Relaxed structures: Im-3 IrP3(100) on Pnma CaZrO3(010)

1 cell of IrP3(100) on 2 of CaZrO3(010), with [010] along [101]; the film is strained by +1.7% and −1.7% in the plane and +0.1% along its normal. The learned potential PET-MAD placed the film on the substrate, for up to three pairs of terminations. DFT then relaxed up to 6 Å on each side of the interface, with the rest of the substrate held and the rest of the film rigid, and the same atoms of each slab alone.

The interface (20 Ca, 24 Ir, 60 O, 72 P and 20 Zr atoms), relaxed in r2SCAN+rVV10:
196
Lattice="5.572 5.7655 0 -5.572 5.7655 0 0 0 56" pbc="T T F"
O -1.06 3.982 6.529
O -1.725 6.866 6.531
O 3.847 6.866 6.531
O -1.06 9.748 6.529
Zr -2.662 2.891 6.954
Zr -0.125 5.772 6.954
Zr 5.446 5.772 6.954
Zr -2.662 8.656 6.954
O 1.19 1.575 7.31
O -3.976 4.459 7.31
O 1.596 4.459 7.31
O 1.19 7.341 7.31
Ca -2.925 6.018 8.749
Ca 2.647 6.018 8.749
Ca 0.138 3.135 8.75
Ca 0.138 8.901 8.75
O -2.163 2.646 8.866
O -0.623 5.529 8.866
O 4.949 5.529 8.866
O -2.163 8.411 8.866
O 1.104 1.714 10.39
O -3.89 4.597 10.39
O 1.682 4.597 10.39
O 1.104 7.48 10.39
Zr 0.004 5.747 10.875
Zr -2.79 8.63 10.873
Zr 2.782 8.63 10.873
Zr 0.004 11.513 10.875
O -1.096 4.034 11.318
O -1.69 6.916 11.318
O 3.882 6.916 11.318
O -1.096 9.799 11.318
Ca -0.075 2.581 12.863
O 2.189 3.122 12.863
Ca -2.711 5.464 12.863
Ca 2.861 5.464 12.863
O -4.975 6.004 12.863
O 0.597 6.004 12.863
Ca -0.075 8.346 12.863
O 2.189 8.887 12.863
O -1.096 4.034 14.409
O -1.69 6.916 14.409
O 3.882 6.916 14.409
O -1.096 9.799 14.409
Zr 0 0 14.863
Zr -2.786 2.883 14.863
Zr 2.786 2.883 14.863
Zr 0 5.766 14.863
O 1.096 1.732 15.317
O -3.882 4.615 15.317
O 1.69 4.615 15.317
O 1.096 7.497 15.317
O -2.189 2.644 16.863
Ca 0.075 3.185 16.863
O -0.597 5.527 16.863
O 4.975 5.527 16.863
Ca -2.861 6.067 16.863
Ca 2.711 6.067 16.863
O -2.189 8.409 16.863
Ca 0.075 8.95 16.863
O 1.096 1.732 18.408
O -3.882 4.615 18.408
O 1.69 4.615 18.408
O 1.096 7.497 18.408
Zr 0 0 18.862
Zr -2.786 2.883 18.862
Zr 2.786 2.883 18.862
Zr 0 5.766 18.862
O -1.096 4.034 19.316
O -1.69 6.916 19.316
O 3.882 6.916 19.316
O -1.096 9.799 19.316
O 2.195 3.123 20.822
Ca -2.705 5.492 20.843
O 0.666 6.044 20.823
Ca -0.144 8.352 20.819
Ca -0.019 2.591 20.909
Ca 2.891 5.431 20.917
O -4.993 5.973 20.891
O 2.151 8.885 20.897
O -1.6 6.993 22.191
O -1.112 4.011 22.43
O -1.127 9.893 22.394
O 3.866 6.912 22.638
Zr -0.016 5.809 22.814
Zr 2.694 8.673 22.835
Zr -5.476 5.721 22.874
Zr -2.745 8.604 22.899
O 1.015 1.793 23.18
O 1.689 4.617 23.263
O -3.738 4.735 23.332
O 1.115 7.498 23.455
Ca -0.006 3.341 24.562
O -0.618 5.652 24.72
Ca 2.83 6.007 24.68
O -2.243 8.177 24.734
O -2.251 2.623 25.017
O 5.188 5.609 25.107
Ca -2.797 6.015 25.12
Ca -0.174 7.95 25.386
P 2.579 8.763 26.443
P 0.226 10.857 26.524
P 2.176 4.709 27.102
P 0.638 3.073 27.171
P -0.687 6.05 27.706
P -2.076 7.535 27.727
Ir -1.427 3.866 28.113
Ir -4.244 6.757 28.114
Ir 1.476 6.808 28.093
Ir -1.334 9.75 28.094
P -3.397 4.737 28.971
P 4.933 5.994 29.008
P 3.437 7.604 28.984
P 0.642 8.851 28.95
P 1.432 2.27 30.069
P -0.174 3.949 30.07
P 2.992 3.88 30.061
P 1.382 5.562 30.051
P -3.366 4.757 31.199
P 0.602 8.828 31.189
P 4.951 5.98 31.305
P 3.427 7.611 31.294
Ir -1.38 3.912 32.09
Ir -4.167 6.795 32.088
Ir 1.404 6.795 32.09
Ir -1.379 9.676 32.088
P -0.618 5.982 32.928
P -2.147 7.606 32.929
P 0.602 3.061 32.979
P 2.21 4.762 32.981
P -2.581 3.881 34.095
P -4.216 5.555 34.095
P 1.455 8.032 34.096
P -0.182 9.705 34.096
P 0.6 3.058 35.208
P 2.208 4.761 35.21
P -0.615 5.982 35.264
P -2.146 7.605 35.263
Ir -1.379 3.91 36.1
Ir -4.168 6.795 36.102
Ir 1.404 6.795 36.101
Ir -1.38 9.677 36.103
P 4.954 5.982 36.941
P 3.425 7.606 36.942
P -3.362 4.762 36.994
P 0.602 8.827 36.992
P 1.455 2.266 38.109
P -0.182 3.94 38.108
P 2.991 3.881 38.107
P 1.356 5.555 38.108
P -3.364 4.761 39.222
P 0.6 8.823 39.221
P 4.957 5.982 39.276
P 3.426 7.606 39.276
Ir -1.38 3.912 40.115
Ir -4.167 6.795 40.114
Ir 1.404 6.795 40.115
Ir -1.379 9.676 40.113
P 0.602 3.061 41.005
P 2.21 4.762 41.007
P -0.618 5.982 40.953
P -2.147 7.606 40.955
P -2.581 3.881 42.12
P -4.216 5.555 42.121
P 1.455 8.032 42.121
P -0.182 9.705 42.121
P 0.6 3.058 43.234
P 2.208 4.761 43.235
P -0.615 5.982 43.289
P -2.146 7.605 43.288
Ir -1.379 3.91 44.126
Ir -4.168 6.795 44.128
Ir 1.404 6.795 44.126
Ir -1.38 9.677 44.128
P 4.953 5.979 44.933
P 3.43 7.606 44.931
P -3.363 4.758 44.996
P 0.601 8.826 44.998
P 2.995 3.864 46.148
P -0.191 3.955 46.148
P 1.362 5.568 46.146
P 1.443 2.251 46.15
P -3.393 4.734 47.22
P 0.629 8.849 47.222
P 4.936 5.995 47.254
P 3.446 7.59 47.255
Ir -1.428 3.88 48.097
Ir -4.199 6.754 48.086
Ir 1.436 6.831 48.086
Ir -1.337 9.706 48.096
P -0.686 6.047 48.611
P -2.082 7.535 48.621
P 0.659 3.131 48.872
P 2.144 4.685 48.863
P 2.193 8.863 49.529
P 0.613 10.491 49.53

The strained slab of Im-3 IrP3(100) alone (24 Ir and 72 P atoms), relaxed in r2SCAN+rVV10:
96
Lattice="5.572 5.7655 0 -5.572 5.7655 0 0 0 36" pbc="T T F"
P 2.17 8.927 6.563
P 0.661 10.46 6.562
P 0.674 3.153 7.171
P 2.157 4.703 7.171
P -0.679 6.075 7.426
P -2.061 7.546 7.426
Ir -1.421 3.892 7.98
Ir -4.196 6.766 7.984
Ir 1.456 6.856 7.984
Ir -1.32 9.73 7.979
P 4.948 6.009 8.845
P 3.455 7.612 8.845
P -3.379 4.754 8.884
P 0.638 8.868 8.883
P 1.45 2.27 9.944
P 3.011 3.89 9.946
P -0.18 3.967 9.947
P 1.382 5.586 9.944
P -3.354 4.776 11.116
P 0.615 8.845 11.115
P 4.962 5.997 11.167
P 3.441 7.624 11.169
Ir -1.37 3.928 11.983
Ir -4.157 6.812 11.981
Ir 1.414 6.811 11.983
Ir -1.368 9.693 11.981
P -0.607 5.999 12.821
P -2.136 7.623 12.822
P 0.612 3.078 12.872
P 2.22 4.778 12.874
P -2.571 3.898 13.988
P -4.206 5.571 13.988
P 1.465 8.048 13.989
P -0.172 9.722 13.989
P 0.611 3.074 15.101
P 2.218 4.777 15.103
P -0.605 5.998 15.157
P -2.135 7.622 15.156
Ir -1.368 3.927 15.993
Ir -4.158 6.811 15.995
Ir 1.415 6.812 15.994
Ir -1.37 9.694 15.996
P 4.965 5.999 16.834
P 3.436 7.623 16.835
P -3.352 4.778 16.887
P 0.612 8.843 16.885
P 1.465 2.283 18.002
P 3.001 3.898 18
P -0.172 3.956 18.001
P 1.366 5.571 18.001
P -3.354 4.777 19.115
P 0.611 8.84 19.114
P 4.967 5.999 19.169
P 3.437 7.622 19.169
Ir -1.37 3.928 20.008
Ir -4.157 6.812 20.006
Ir 1.414 6.811 20.008
Ir -1.368 9.693 20.006
P -0.607 5.999 20.846
P -2.136 7.623 20.848
P 0.612 3.078 20.898
P 2.22 4.778 20.899
P -2.571 3.898 22.013
P -4.206 5.571 22.014
P 1.465 8.048 22.015
P -0.172 9.722 22.014
P 0.611 3.074 23.127
P 2.218 4.777 23.128
P -0.605 5.998 23.182
P -2.135 7.622 23.181
Ir -1.368 3.927 24.019
Ir -4.158 6.811 24.021
Ir 1.415 6.812 24.019
Ir -1.37 9.694 24.021
P 4.964 5.995 24.826
P 3.441 7.623 24.824
P -3.352 4.775 24.889
P 0.611 8.842 24.891
P 1.454 2.267 26.043
P 3.006 3.881 26.041
P -0.181 3.972 26.041
P 1.372 5.585 26.039
P -3.382 4.751 27.113
P 4.947 6.012 27.147
P 3.457 7.607 27.148
P 0.639 8.866 27.115
Ir -1.418 3.896 27.99
Ir -4.188 6.771 27.978
Ir 1.446 6.847 27.979
Ir -1.326 9.722 27.989
P -0.675 6.064 28.504
P -2.072 7.552 28.514
P 0.67 3.148 28.765
P 2.155 4.701 28.756
P 2.204 8.879 29.422
P 0.623 10.507 29.423

The interface (20 Ca, 24 Ir, 60 O, 72 P and 20 Zr atoms), relaxed in r2SCAN+rVV10:
196
Lattice="5.572 5.7655 0 -5.572 5.7655 0 0 0 56" pbc="T T F"
O -2.251 2.58 6.647
O -0.535 5.459 6.647
O 5.037 5.459 6.647
O -2.251 8.345 6.647
Ca -0.14 3.229 6.827
Ca -2.643 6.112 6.826
Ca 2.929 6.112 6.826
Ca -0.14 8.995 6.827
O 1.045 1.763 8.167
O -3.831 4.645 8.165
O 1.741 4.645 8.165
O 1.045 7.529 8.167
Zr 2.767 2.892 8.582
Zr -5.551 5.776 8.582
Zr 0.021 5.776 8.582
Zr 2.767 8.657 8.582
O -1.034 3.946 9.003
O -1.749 6.83 9.006
O 3.823 6.83 9.006
O -1.034 9.712 9.003
Ca -0.058 2.579 10.631
O 2.19 3.131 10.625
Ca -2.729 5.461 10.631
Ca 2.843 5.461 10.631
O -4.976 6.013 10.625
O 0.596 6.013 10.625
Ca -0.058 8.345 10.631
O 2.19 8.896 10.625
O -1.096 4.034 12.155
O -1.69 6.916 12.155
O 3.882 6.916 12.155
O -1.096 9.799 12.155
Zr 0 0 12.609
Zr -2.786 2.883 12.609
Zr 2.786 2.883 12.609
Zr 0 5.766 12.609
O 1.096 1.732 13.063
O -3.882 4.615 13.063
O 1.69 4.615 13.063
O 1.096 7.497 13.063
O -2.189 2.644 14.609
Ca 0.075 3.185 14.609
O -0.597 5.527 14.609
O 4.975 5.527 14.609
Ca -2.861 6.067 14.609
Ca 2.711 6.067 14.609
O -2.189 8.409 14.609
Ca 0.075 8.95 14.609
O 1.096 1.732 16.154
O -3.882 4.615 16.154
O 1.69 4.615 16.154
O 1.096 7.497 16.154
Zr 0 0 16.608
Zr -2.786 2.883 16.608
Zr 2.786 2.883 16.608
Zr 0 5.766 16.608
O -1.096 4.034 17.062
O -1.69 6.916 17.062
O 3.882 6.916 17.062
O -1.096 9.799 17.062
Ca -0.075 2.581 18.608
O 2.189 3.122 18.608
Ca -2.711 5.464 18.608
Ca 2.861 5.464 18.608
O -4.975 6.004 18.608
O 0.597 6.004 18.608
Ca -0.075 8.346 18.608
O 2.189 8.887 18.608
O -1.114 4.038 20.132
O -1.72 6.912 20.166
O 3.886 6.891 20.176
O -1.083 9.782 20.206
Zr 2.745 2.866 20.613
Zr -5.54 5.747 20.612
Zr -0.013 5.756 20.566
Zr 2.786 8.644 20.599
O 1.684 4.621 20.937
O 1.082 7.529 20.934
O 1.037 1.749 21.076
O -3.855 4.638 21.082
Ca 2.63 6.02 22.475
O -2.164 2.595 22.603
O -0.432 5.656 22.565
O -2.294 8.504 22.631
Ca 0.015 8.726 22.561
Ca 0.06 3.265 22.668
O 4.891 5.462 22.722
Ca -2.692 6.027 22.711
O 1.342 7.313 23.869
O -4.067 4.399 23.963
O 1.715 4.552 23.988
O 1.227 1.494 24.102
Zr -2.803 2.946 24.527
Zr 0.08 11.439 24.509
Zr 2.675 2.872 24.633
O -1.207 4.146 24.591
Zr 0.056 5.867 24.669
O -1.566 7.02 24.665
O 4.157 7.103 25.142
O -1.078 9.722 25.348
P 0.708 3.432 26.513
P -0.954 1.774 26.65
P 0.73 7.595 26.89
P -0.9 9.337 26.956
P -3.562 4.811 27.349
P -2.161 6.299 27.429
Ir -0.038 5.499 27.987
Ir 5.424 5.617 27.97
Ir 2.777 8.375 27.974
Ir -2.902 8.48 27.951
P 0.731 1.848 28.888
P -0.862 3.515 28.889
P 1.951 4.737 28.858
P 3.441 6.349 28.888
P -0.102 6.782 29.931
P -1.65 8.396 29.935
P 1.515 8.471 29.932
P -0.034 10.078 29.938
P 0.727 1.815 31.114
P -0.88 3.51 31.114
P 1.948 4.728 31.177
P 3.465 6.355 31.188
Ir -0.078 5.543 31.975
Ir -2.862 8.426 31.976
Ir 2.712 8.427 31.973
Ir -0.077 11.308 31.974
P -3.628 4.731 32.815
P -2.099 6.355 32.814
P 0.728 7.576 32.867
P -0.88 9.276 32.865
P -0.126 1.017 33.981
P -1.664 2.632 33.981
P 1.509 2.691 33.98
P -0.027 4.306 33.982
P -3.627 4.732 35.149
P -2.097 6.356 35.149
P 0.726 7.577 35.096
P -0.881 9.28 35.094
Ir -0.077 5.542 35.986
Ir -2.86 8.427 35.986
Ir 2.71 8.426 35.988
Ir -0.078 11.308 35.988
P 1.944 4.731 36.828
P 3.473 6.355 36.826
P 0.728 1.81 36.88
P -0.88 3.511 36.878
P -0.126 6.783 37.994
P -1.664 8.398 37.994
P 1.509 8.457 37.993
P -0.027 10.071 37.995
P 0.726 1.811 39.108
P -0.881 3.514 39.107
P 1.945 4.732 39.161
P 3.475 6.356 39.162
Ir -0.078 5.543 40.001
Ir -2.862 8.426 40.001
Ir 2.712 8.427 39.999
Ir -0.077 11.308 39.999
P -3.628 4.731 40.84
P -2.099 6.355 40.839
P 0.728 7.576 40.892
P -0.88 9.276 40.89
P -0.126 1.017 42.006
P -1.664 2.632 42.007
P 1.509 2.691 42.006
P -0.027 4.306 42.007
P 0.726 7.577 43.121
P -0.881 9.28 43.119
P -3.627 4.732 43.174
P -2.097 6.356 43.175
Ir -0.077 5.542 44.012
Ir -2.86 8.427 44.011
Ir 2.71 8.426 44.014
Ir -0.078 11.308 44.013
P 1.949 4.731 44.817
P 3.472 6.359 44.819
P 0.728 1.814 44.881
P -0.88 3.512 44.884
P -0.119 6.769 46.032
P -1.672 8.382 46.033
P 1.514 8.474 46.034
P -0.038 10.087 46.036
P 0.698 1.838 47.106
P -0.853 3.488 47.108
P 1.965 4.747 47.141
P 3.455 6.343 47.14
Ir -0.046 5.507 47.972
Ir 2.754 8.397 47.982
Ir -2.91 8.458 47.983
Ir -0.108 11.349 47.971
P -3.564 4.802 48.507
P -2.167 6.29 48.496
P 0.663 7.653 48.748
P -0.822 9.206 48.758
P -0.869 1.847 49.416
P 0.712 3.475 49.414
